Relaxed structures from a DFT study of Zr(NMe2)4 adsorbed on hydroxylated monoclinic ZrO2(-111), with 4.5 bridging OH per nm²

They can include metastable forms and reference structures, such as a clean host or a free molecule. Learned potentials proposed many of the starting structures, and made any amorphous part.

A slab (C8H36N4O78Zr37), relaxed in r2SCAN+rVV10 with the first 45 atoms held:
163
Lattice="11.9703 0 0 -4.9808 11.1149 0 0 0 34" pbc="T T F"
H 0.136 2.003 5.001
H 6.455 5.707 5.001
H 0.808 9.414 5
H 7.439 2.711 5.131
H 1.79 6.416 5.131
H -3.862 10.115 5.135
O -0.314 2.757 5.399
O 6.005 6.461 5.4
O 0.357 10.167 5.4
O 7.946 3.331 5.665
O 2.297 7.037 5.664
O -3.355 10.739 5.665
O 10.665 0.424 6.316
O 5.014 4.129 6.315
O -0.636 7.834 6.316
O 4.149 0.677 6.63
O 8.146 0.699 6.563
Zr 9.684 2.355 6.648
O -1.501 4.382 6.631
O 2.496 4.404 6.561
Zr 4.033 6.059 6.648
O -3.155 8.109 6.562
O 4.819 8.087 6.63
Zr -1.617 9.764 6.647
Zr 3.741 2.632 7.046
Zr -1.91 6.337 7.046
Zr 4.411 10.042 7.046
Zr 6.226 0.108 7.101
Zr 0.575 3.813 7.1
Zr 6.894 7.518 7.101
O 1.75 2.014 7.175
O 8.07 5.719 7.178
O 2.42 9.424 7.178
Zr 0.501 0.4 7.405
Zr 6.821 4.106 7.405
Zr 1.17 7.811 7.405
O 5.89 2.14 7.743
O 0.24 5.845 7.743
O 6.559 9.55 7.743
O -0.659 2.231 8.026
O 5.661 5.936 8.027
O 0.011 9.641 8.027
O 8.57 3.07 8.241
O 2.919 6.775 8.241
O -2.731 10.48 8.24
O 3.8 3.023 8.97
O -1.859 6.708 8.988
O 4.471 10.427 8.999
O 6.695 0.188 9.319
O 1.018 3.902 9.306
O 7.355 7.604 9.335
O 0.24 0.315 9.549
O 6.567 4.018 9.546
O 0.916 7.733 9.544
Zr 5.567 2.022 9.83
Zr -0.092 5.74 9.838
Zr 6.211 9.459 9.893
O 4.248 0.464 10.001
O 4.912 7.874 10.008
O -1.403 4.167 10.056
Zr -0.282 2.338 10.182
Zr 6.04 6.043 10.163
Zr 0.396 9.755 10.161
Zr -2.678 10.964 10.247
Zr 8.625 3.542 10.273
Zr 2.971 7.267 10.258
O 9.745 1.73 10.431
O 4.092 5.436 10.412
O -1.561 9.136 10.401
Zr 2.768 3.876 10.547
Zr 8.468 0.136 10.617
Zr -2.878 7.575 10.583
O 1.78 1.883 10.849
O 8.111 5.556 10.897
O 2.461 9.293 10.9
O 7.303 1.983 11.095
O 1.64 5.701 11.094
O -3.991 9.413 11.127
O 4.507 2.883 11.389
O -1.106 6.604 11.431
O 5.23 10.301 11.502
O -0.247 2.764 12.236
O 6.096 6.559 12.181
O 0.444 10.226 12.179
O 3.328 7.33 12.381
O -2.312 11.075 12.382
O 8.986 3.606 12.505
O 8.163 0.099 12.745
O 2.442 3.764 12.652
O -3.22 7.454 12.684
Zr 1.541 1.764 12.98
Zr 7.838 5.474 13.014
Zr 2.171 9.193 13.024
O 6.528 3.909 13.16
O 0.257 0.18 13.325
Zr 7.675 2.086 13.277
Zr 4.546 3.271 13.316
Zr 2.134 5.796 13.312
O 0.937 7.588 13.268
Zr -3.537 9.499 13.312
Zr -1.06 6.98 13.362
Zr 5.26 10.687 13.59
O 5.757 1.496 13.664
O 4.175 5.228 13.799
Zr 4.973 7.242 13.76
O -1.467 8.918 13.756
Zr -0.668 10.966 13.78
Zr -1.239 3.632 13.886
O 0.191 5.212 13.864
O 6.521 8.886 13.876
O 3.983 9.119 14.032
O 3.309 1.782 14.119
O -2.329 5.464 14.079
O 9.715 1.611 14.223
O 0.559 2.603 14.682
O 1.099 10.048 14.728
O 6.705 6.236 14.765
O 2.969 6.833 15.037
O -2.535 10.558 15.019
O 7.88 2.931 15.262
H 1.081 3.13 15.292
H 7.215 6.883 15.266
H 1.622 10.651 15.316
H 2.047 0.232 15.401
H 2.485 7.575 15.418
H 7.197 3.53 15.575
H 0.058 0.831 15.835
H 5.808 2.108 15.963
N 5.305 10.76 15.997
H 7.347 10.229 16.141
N -1.603 3.584 16.296
H 8.723 4.939 16.254
H 5.621 8.701 16.323
Zr 9.167 1.58 16.399
H 3.931 9.219 16.436
C 6.688 11.072 16.382
H 5.07 0.657 16.629
H -1.693 5.69 16.584
N 7.189 0.706 16.743
C 4.953 9.511 16.663
C 5.9 1.376 16.76
C 9.669 4.793 16.765
H 0.309 4.312 16.903
H 0.11 2.549 17.035
C -0.402 3.502 17.14
H 11.775 0.143 17.457
H 1.443 9.996 17.521
H 5.711 1.87 17.728
H 9.491 4.747 17.846
H 5.073 9.578 17.752
C 2.139 10.803 17.796
H 3.109 10.364 18.001
H 8.058 2.926 18.129
H -0.665 3.607 18.199
N 9.572 1.465 18.428
H 6.75 0.12 18.738
C 8.63 2.438 18.94
H 10.935 0.046 19.157
C 10.261 0.823 19.514
H 9.121 3.254 19.491
H 7.882 1.982 19.605
H 10.857 1.537 20.106
H 9.552 0.347 20.212
